Relaxed surfaces of CsBr2F (P4/mmm)

Miller indices refer to the conventional cell with roughly a = 4.3 Å, c = 7.3 Å. A slab's termination, or an adsorbate's site, needn't be the most stable one. Unless it was free, the lattice is the bulk crystal's, which may come from another functional.

A (110) slab (10 Br, 5 Cs and 5 F atoms), relaxed in r2SCAN+D3(BJ):
20
Lattice="5.9745 0 0 0 7.3162 0 0 0 28.329" pbc="T T F"
Cs 0 0 8.159
Br 2.987 2.463 8.157
Br 2.987 4.853 8.157
F 2.987 0 8.271
F 0 0 11.128
Cs 2.987 0 11.184
Br 0 2.472 11.161
Br 0 4.844 11.161
Cs 0 0 14.165
F 2.987 0 14.165
Br 2.987 2.472 14.165
Br 2.987 4.844 14.165
Cs 2.987 0 17.145
F 0 0 17.201
Br 0 2.472 17.168
Br 0 4.844 17.168
F 2.987 0 20.058
Cs 0 0 20.17
Br 2.987 2.463 20.172
Br 2.987 4.853 20.172

A (111) slab (12 Br, 6 Cs and 6 F atoms), relaxed in r2SCAN+D3(BJ) with the first 11 atoms held:
24
Lattice="5.9745 0 0 2.9873 7.9026 0 0 0 32.0379" pbc="T T F"
F 2.987 4.515 12.786
Cs 5.975 4.515 12.786
Br 2.987 6.807 13.721
Br 5.975 1.094 14.615
Cs 2.987 3.386 15.551
F 5.975 3.386 15.551
Br 5.975 5.677 16.487
Br 5.975 7.867 17.381
F 2.987 2.257 18.317
Cs 5.975 2.257 18.317
Br 2.987 4.548 19.252
Br 5.975 1.365 8.084
Br 5.975 3.513 9.113
Cs 2.987 5.849 9.951
F 5.975 5.543 10.087
Br 2.987 0.088 10.972
Br 2.987 2.275 11.858
Br 2.987 6.74 20.167
Cs 2.987 1.184 21.047
F 5.975 1.063 21.117
Br 5.975 3.552 22.202
Br 5.975 5.807 23.058
F 2.987 0.033 23.77
Cs 5.975 0.006 23.774

A (210) slab (28 Br, 14 Cs and 14 F atoms), relaxed in r2SCAN+D3(BJ):
56
Lattice="9.4465 0 0 0 14.6325 0 0 0 29.6051" pbc="T T F"
Br 0.941 9.035 7.765
Br 1.221 11.434 8.313
F 1.434 13.461 8.717
Cs 3.969 14.604 9.112
Cs 4.018 7.663 9.157
Br 6.643 5.026 10.037
Br 6.627 2.634 10.1
Br 6.673 12.362 10.09
F 6.595 0.393 10.226
Br 6.649 9.989 10.186
F 6.577 7.719 10.314
Cs 9.436 0.008 10.893
Cs 9.377 7.526 10.99
Br 2.807 2.557 11.834
Br 2.795 4.933 11.812
F 2.822 7.288 11.829
F 2.886 14.613 11.914
Br 2.828 9.896 11.964
Br 2.859 12.265 11.961
Cs 5.689 0.081 12.964
Cs 5.621 7.325 13.006
Br 8.55 2.518 13.818
Br 8.524 4.885 13.824
F 8.505 7.257 13.813
Br 8.546 12.209 13.842
F 8.576 14.564 13.783
Br 8.514 9.841 13.88
Cs 1.911 0.059 14.8
Cs 1.868 7.375 14.805
Br 4.712 2.525 15.725
Br 4.679 4.893 15.763
F 4.649 7.248 15.822
Br 4.675 9.834 15.787
Br 4.701 12.201 15.781
F 4.721 14.573 15.792
Cs 7.604 0.009 16.599
Cs 7.536 7.398 16.641
Br 0.95 2.58 17.641
Br 0.92 4.949 17.644
F 0.892 7.296 17.692
Br 0.971 9.873 17.771
Br 0.983 12.25 17.793
F 0.956 14.604 17.776
Cs 3.848 0.209 18.615
Cs 3.789 7.324 18.713
F 6.648 0.403 19.291
Br 6.577 2.673 19.419
F 6.63 7.709 19.379
Br 6.553 5.045 19.515
Br 6.598 9.95 19.505
Br 6.582 12.342 19.568
Cs 9.208 0.347 20.448
Cs 9.256 7.288 20.493
F 2.344 6.145 20.888
Br 2.558 4.118 21.292
Br 2.838 1.718 21.84

A (102) slab (24 Br, 12 Cs and 12 F atoms), relaxed in r2SCAN+D3(BJ):
48
Lattice="8.4492 0 0 0 11.1766 0 0 0 32.9726" pbc="T T F"
Br 2.15 3.448 8.302
Br 6.299 3.448 8.302
Cs 0 0.358 8.597
F 1.911 9.688 9.77
F 6.539 9.688 9.77
Br 2.139 4.821 10.26
Br 6.31 4.821 10.26
Cs 4.225 8.167 10.793
Cs 0 7.968 11.087
Br 2.073 11.15 11.455
Br 6.376 11.15 11.455
F 2.162 6.138 12.053
F 6.287 6.138 12.053
Br 2.135 1.555 13.255
Br 6.314 1.555 13.255
Cs 0 4.743 13.686
Cs 4.225 4.738 13.666
Br 2.156 7.932 14.156
Br 6.294 7.932 14.156
F 2.107 3.386 15.313
F 6.343 3.386 15.313
Br 2.13 9.493 15.957
Br 6.319 9.493 15.957
Cs 0 1.571 16.462
Cs 4.225 1.62 16.511
Br 2.094 4.875 17.016
Br 6.355 4.875 17.016
F 2.118 10.982 17.66
F 6.331 10.982 17.66
Br 2.069 6.436 18.817
Br 6.38 6.436 18.817
Cs 0 9.63 19.306
Cs 4.225 9.624 19.286
Br 2.089 1.636 19.717
Br 6.36 1.636 19.717
F 2.063 8.23 20.919
F 6.386 8.23 20.919
Br 2.151 3.217 21.517
Br 6.298 3.217 21.517
Cs 4.225 6.4 21.886
Cs 0 6.2 22.179
Br 2.085 9.547 22.713
Br 6.364 9.547 22.713
F 2.314 4.68 23.203
F 6.135 4.68 23.203
Cs 4.225 2.834 24.376
Br 2.075 10.92 24.67
Br 6.374 10.92 24.67

A (211) slab (28 Br, 14 Cs and 14 F atoms), relaxed in r2SCAN+D3(BJ):
56
Lattice="9.4457 0 0 -1.891 15.1137 0 0 0 29.1851" pbc="T T F"
F 0.244 0.845 8.403
Br 2.13 7.341 8.493
Br 6.051 14.797 8.798
Cs 0.301 14.024 8.977
Cs 5.756 6.435 9.197
Br 4.078 13.464 9.345
Br 0.252 6.07 9.355
F 7.993 4.946 10.09
F 1.766 11.936 10.293
Br 5.681 3.04 10.599
Br 0 10.619 10.676
Cs -0.022 2.416 10.768
Cs 3.726 9.95 10.873
Br 3.805 1.677 11.183
Br 7.555 9.226 11.152
F 2.07 0.36 11.719
F 5.511 7.679 11.773
Br 3.684 6.324 12.427
Br 7.577 13.903 12.452
Cs 1.986 13.315 12.792
Cs 7.538 5.683 12.864
Br 1.861 4.937 13.043
Br 5.762 12.52 13.037
F -0.04 3.478 13.631
F 3.849 11.091 13.59
Br 7.532 2.087 14.266
Br 1.86 9.645 14.277
Cs 1.889 1.417 14.593
Cs 5.667 8.974 14.593
Br 5.693 0.747 14.919
Br 0.028 8.303 14.908
F 7.485 6.857 15.595
F 1.928 14.47 15.554
Br 5.571 5.428 16.148
Br 0.027 13.011 16.142
Cs 3.795 12.265 16.321
Cs -0.098 4.633 16.393
Br 3.757 4.045 16.733
Br 7.65 11.624 16.758
F 5.823 10.269 17.412
F 1.709 2.475 17.466
Br -0.026 1.158 18.002
Br 3.779 8.722 18.033
Cs 7.607 7.999 18.312
Cs 3.8 0.419 18.417
Br 1.887 7.329 18.509
Br 5.653 14.909 18.586
F 0.122 6.012 18.892
F 3.341 13.002 19.095
Br 7.256 4.485 19.84
Br 1.635 11.878 19.83
Cs 5.577 11.513 19.988
Cs 1.587 3.924 20.208
Br 5.283 3.152 20.387
Br -0.242 10.607 20.693
F 3.535 1.99 20.782

A (112) slab (14 Br, 7 Cs and 7 F atoms), relaxed in r2SCAN+D3(BJ):
28
Lattice="5.9745 0 0 0 9.4457 0 0 0 31.759" pbc="T T F"
Br 0 0.293 8.011
Cs 0 5.92 8.956
F 2.987 5.609 9.095
Br 0 2.059 9.598
Br 2.987 7.426 10.435
F 0 3.767 11.093
Cs 2.987 3.759 11.313
Br 2.987 9.315 11.92
Br 0 5.746 12.845
Cs 0 1.852 13.506
F 2.987 1.901 13.614
Br 0 7.55 14.354
Br 2.987 3.791 15.137
F 0 9.444 15.879
Cs 2.987 9.444 15.879
Br 2.987 5.652 16.622
Br 0 1.893 17.404
F 2.987 7.541 18.145
Cs 0 7.591 18.253
Br 0 3.697 18.914
Br 2.987 0.128 19.839
Cs 2.987 5.684 20.446
F 0 5.676 20.666
Br 2.987 2.016 21.324
Br 0 7.384 22.161
F 2.987 3.834 22.664
Cs 0 3.523 22.803
Br 0 9.15 23.748

A (100) slab (16 Br, 8 Cs and 8 F atoms), relaxed in r2SCAN+D3(BJ):
32
Lattice="7.3162 0 0 0 8.4492 0 0 0 33.2784" pbc="T T F"
Cs 0 0 8.41
Br 2.469 2.079 10.242
Br 4.847 2.079 10.242
Br 2.469 6.37 10.242
Br 4.847 6.37 10.242
F 0 1.963 10.334
F 0 6.486 10.334
Cs 0 4.225 12.254
Cs 0 0 12.542
Br 2.472 2.148 14.516
Br 4.845 2.148 14.516
F 0 2.17 14.524
F 0 6.279 14.524
Br 2.472 6.301 14.516
Br 4.845 6.301 14.516
Cs 0 0 16.641
Cs 0 4.225 16.637
F 0 2.055 18.754
Br 2.472 2.076 18.762
Br 4.845 2.076 18.762
F 0 6.394 18.754
Br 2.472 6.373 18.762
Br 4.845 6.373 18.762
Cs 0 4.225 20.736
Cs 0 0 21.025
F 0 2.261 22.944
F 0 6.188 22.944
Br 2.469 2.146 23.036
Br 4.847 2.146 23.036
Br 2.469 6.304 23.036
Br 4.847 6.304 23.036
Cs 0 4.225 24.868

A (201) slab (28 Br, 14 Cs and 14 F atoms), relaxed in r2SCAN+D3(BJ) with the first 20 atoms held:
56
Lattice="8.4492 0 0 0 15.2301 0 0 0 30.5859" pbc="T T F"
Br 2.112 8.821 12.935
Br 6.337 8.821 12.935
Br 2.112 11.094 13.592
Br 6.337 11.094 13.592
Cs 0 5.857 14.278
Cs 4.225 5.857 14.278
F 2.112 13.472 14.278
F 6.337 13.472 14.278
Br 2.112 0.62 14.965
Br 6.337 0.62 14.965
Br 2.112 2.893 15.621
Br 6.337 2.893 15.621
F 2.112 5.271 16.308
F 6.337 5.271 16.308
Cs 0 12.886 16.308
Cs 4.225 12.886 16.308
Br 2.112 7.65 16.994
Br 6.337 7.65 16.994
Br 2.112 9.922 17.65
Br 6.337 9.922 17.65
Cs 0.119 14.874 8.27
F 2.089 7.545 8.432
Br 6.296 9.897 8.696
Br 2.104 9.683 8.821
Br 2.141 12.034 9.413
Br 6.386 12.164 9.489
Cs 4.182 7.111 10.248
F 6.512 14.263 10.151
Cs 0.019 7.142 10.27
F 1.967 14.767 10.307
Br 2.05 1.738 10.845
Br 6.34 1.781 10.761
Br 2.095 4.044 11.473
Br 6.339 4.048 11.464
Cs 4.194 14.014 12.039
F 6.327 6.292 12.179
F 2.117 6.552 12.241
Cs 0.022 14.019 12.327
Cs 4.247 4.724 18.259
F 6.342 12.192 18.345
F 2.103 12.452 18.407
Cs 8.419 4.729 18.547
Br 2.115 14.696 19.122
Br 6.319 14.7 19.113
Br 6.275 1.776 19.741
Br 2.116 1.733 19.825
F 6.191 3.977 20.279
Cs 4.244 11.602 20.316
Cs 8.407 11.632 20.338
F 2.288 4.481 20.435
Br 2.161 6.579 21.097
Br 6.366 6.71 21.173
Br 6.328 9.061 21.765
Br 2.072 8.846 21.89
F 6.313 11.199 22.154
Cs 4.343 3.87 22.315

A (111) slab (24 Br, 12 Cs and 12 F atoms), relaxed in r2SCAN+D3(BJ) with the first 24 atoms held:
48
Lattice="5.9745 0 0 0 15.8052 0 0 0 32.9736" pbc="T T F"
Br 0 3.353 12.786
Br 2.987 11.255 12.786
F 0 5.644 13.721
Cs 2.987 5.644 13.721
Cs 0 13.547 13.721
F 2.987 13.547 13.721
Br 2.987 0.033 14.657
Br 0 7.936 14.657
Br 2.987 2.223 15.551
Br 0 10.126 15.551
Cs 0 4.515 16.487
F 2.987 4.515 16.487
F 0 12.418 16.487
Cs 2.987 12.418 16.487
Br 2.987 6.807 17.423
Br 0 14.709 17.423
Br 0 1.094 18.317
Br 2.987 8.997 18.317
F 0 3.386 19.252
Cs 2.987 3.386 19.252
Cs 0 11.288 19.252
F 2.987 11.288 19.252
Br 0 5.677 20.188
Br 2.987 13.58 20.188
Cs 0 0.182 8.206
F 2.987 0.036 8.365
Br 0 10.35 8.851
Br 2.987 2.222 9.136
Br 0 12.486 9.875
Br 2.987 4.463 9.997
F 0 14.573 10.818
Cs 0 6.934 10.927
Cs 2.987 14.665 10.994
F 2.987 6.828 11.097
Br 0 1.174 11.894
Br 2.987 9.04 11.897
Br 0 7.893 21.077
Br 2.987 15.759 21.08
F 0 10.104 21.877
Cs 0 2.267 21.98
Cs 2.987 9.998 22.047
F 2.987 2.36 22.155
Br 0 12.47 22.977
Br 2.987 4.446 23.099
Br 0 14.711 23.838
Br 2.987 6.582 24.123
F 0 1.091 24.609
Cs 2.987 0.946 24.767

A (210) slab (28 Br, 14 Cs and 14 F atoms), relaxed in r2SCAN+D3(BJ):
56
Lattice="9.4465 0 0 0 14.6325 0 0 0 29.6051" pbc="T T F"
Cs 0.434 0 8.399
Br 2.987 4.969 8.992
F 3.068 7.316 9.023
Br 2.987 9.664 8.992
Br 2.985 2.591 9.166
Br 2.985 12.041 9.166
F 2.903 0 9.493
Cs 5.757 7.316 9.933
Cs 5.623 0 10.243
F 8.551 0 10.941
Br 8.498 2.52 10.942
Br 8.474 4.892 10.941
Br 8.474 9.74 10.941
Br 8.498 12.112 10.942
F 8.421 7.316 11.051
Cs 1.841 7.316 11.675
Cs 1.891 0 12.187
F 4.71 7.316 12.753
Br 4.719 4.873 12.856
Br 4.719 9.76 12.856
F 4.785 0 13.003
Br 4.752 2.51 12.967
Br 4.752 12.122 12.967
Cs 7.536 7.316 13.805
Cs 7.601 0 13.956
F 0.974 7.316 14.584
Br 0.957 4.839 14.715
Br 0.957 9.794 14.715
Br 0.933 2.478 14.89
Br 0.933 12.155 14.89
F 0.915 0 15.021
Cs 3.735 7.316 15.649
Cs 3.799 0 15.8
Br 6.584 4.806 16.638
F 6.551 7.316 16.602
Br 6.584 9.826 16.638
Br 6.617 2.444 16.749
Br 6.617 12.189 16.749
F 6.626 0 16.853
Cs 9.445 7.316 17.418
Cs 0.049 0 17.93
F 2.915 0 18.554
Br 2.862 2.424 18.665
Br 2.838 4.796 18.663
F 2.784 7.316 18.664
Br 2.838 9.836 18.663
Br 2.862 12.209 18.665
Cs 5.713 7.316 19.362
Cs 5.578 0 19.672
F 8.433 7.316 20.112
Br 8.351 4.725 20.439
Br 8.351 9.908 20.439
F 8.268 0 20.582
Br 8.348 2.348 20.613
Br 8.348 12.285 20.613
Cs 1.456 7.316 21.206

A (100) slab (16 Br, 8 Cs and 8 F atoms), relaxed in r2SCAN+D3(BJ) with the first 22 atoms held:
32
Lattice="4.2246 0 0 0 14.6325 0 0 0 33.2784" pbc="T T F"
F 2.112 0 12.415
Br 2.112 2.475 12.415
Br 2.112 4.841 12.415
F 2.112 7.316 12.415
Br 2.112 9.792 12.415
Br 2.112 12.157 12.415
Cs 0 0 14.527
Cs 0 7.316 14.527
F 2.112 0 16.639
Br 2.112 2.475 16.639
Br 2.112 4.841 16.639
F 2.112 7.316 16.639
Br 2.112 9.792 16.639
Br 2.112 12.157 16.639
Cs 0 0 18.752
Cs 0 7.316 18.752
F 2.112 0 20.864
Br 2.112 2.475 20.864
Br 2.112 4.841 20.864
F 2.112 7.316 20.864
Br 2.112 9.792 20.864
Br 2.112 12.157 20.864
Br 2.112 6.216 7.517
Br 2.112 3.915 8.401
F 2.112 1.923 9.064
Cs 0 0.437 10.184
Cs 0 6.899 10.311
Cs 0 14.216 22.968
Cs 0 7.754 23.095
F 2.112 9.24 24.215
Br 2.112 11.231 24.877
Br 2.112 13.533 25.761

A (001) slab (4 Br, 2 Cs and 2 F atoms), relaxed in r2SCAN+D3(BJ) with the first 3 atoms held:
8
Lattice="4.2246 0 0 0 4.2246 0 0 0 28.5372" pbc="T T F"
Cs 0 0 13.031
F 2.112 2.112 13.031
Br 2.112 2.112 15.506
Br 2.112 2.112 8.278
Br 2.112 2.112 10.605
Br 2.112 2.112 17.885
Cs 0 0 20.105
F 2.112 2.112 20.331

A (001) slab (8 Br, 4 Cs and 4 F atoms), relaxed in r2SCAN+D3(BJ) with the first 8 atoms held:
16
Lattice="5.9745 0 0 0 5.9745 0 0 0 31.0125" pbc="T T F"
Br 2.987 0 13.031
Br 0 2.987 13.031
Cs 0 0 15.506
F 2.987 0 15.506
F 0 2.987 15.506
Cs 2.987 2.987 15.506
Br 2.987 0 17.982
Br 0 2.987 17.982
F 2.987 0 8.365
Cs 0 0 8.603
Br 2.987 0 10.608
Br 0 2.987 10.682
Br 2.987 0 20.33
Br 0 2.987 20.404
Cs 2.987 2.987 22.41
F 0 2.987 22.648

A (110) slab (14 Br, 7 Cs and 7 F atoms), relaxed in r2SCAN+D3(BJ) with the first 12 atoms held:
28
Lattice="5.9745 0 0 0 7.3162 0 0 0 34.3035" pbc="T T F"
Cs 0 0 14.165
F 2.987 0 14.165
Br 2.987 2.475 14.165
Br 2.987 4.841 14.165
F 0 0 17.152
Cs 2.987 0 17.152
Br 0 2.475 17.152
Br 0 4.841 17.152
Cs 0 0 20.139
F 2.987 0 20.139
Br 2.987 2.475 20.139
Br 2.987 4.841 20.139
Cs 0 0 8.159
Br 2.987 2.463 8.157
Br 2.987 4.853 8.157
F 2.987 0 8.271
F 0 0 11.128
Cs 2.987 0 11.184
Br 0 2.472 11.161
Br 0 4.844 11.161
Cs 2.987 0 23.12
Br 0 2.472 23.142
Br 0 4.844 23.142
F 0 0 23.176
F 2.987 0 26.032
Cs 0 0 26.144
Br 2.987 2.463 26.146
Br 2.987 4.853 26.146
